Relaxed surfaces of Zr3B4Cd2 (R-3m)

Miller indices refer to the conventional cell with roughly a = 3.2 Å, c = 43.6 Å. A slab's termination, or an adsorbate's site, needn't be the most stable one. Unless it was free, the lattice is the bulk crystal's, which may come from another functional.

A (0001) slab (4 B, 2 Cd and 3 Zr atoms), relaxed in r2SCAN:
9
Lattice="3.1938 0 0 -1.5969 2.766 0 0 0 27.0228" pbc="T T F"
Cd 0 0 7.473
Zr 0 1.844 10.038
B 0 0 11.737
B 1.597 0.922 11.729
Zr 0 1.844 13.511
B 0 0 15.294
B 1.597 0.922 15.285
Zr 0 1.844 16.985
Cd 1.597 0.922 19.55
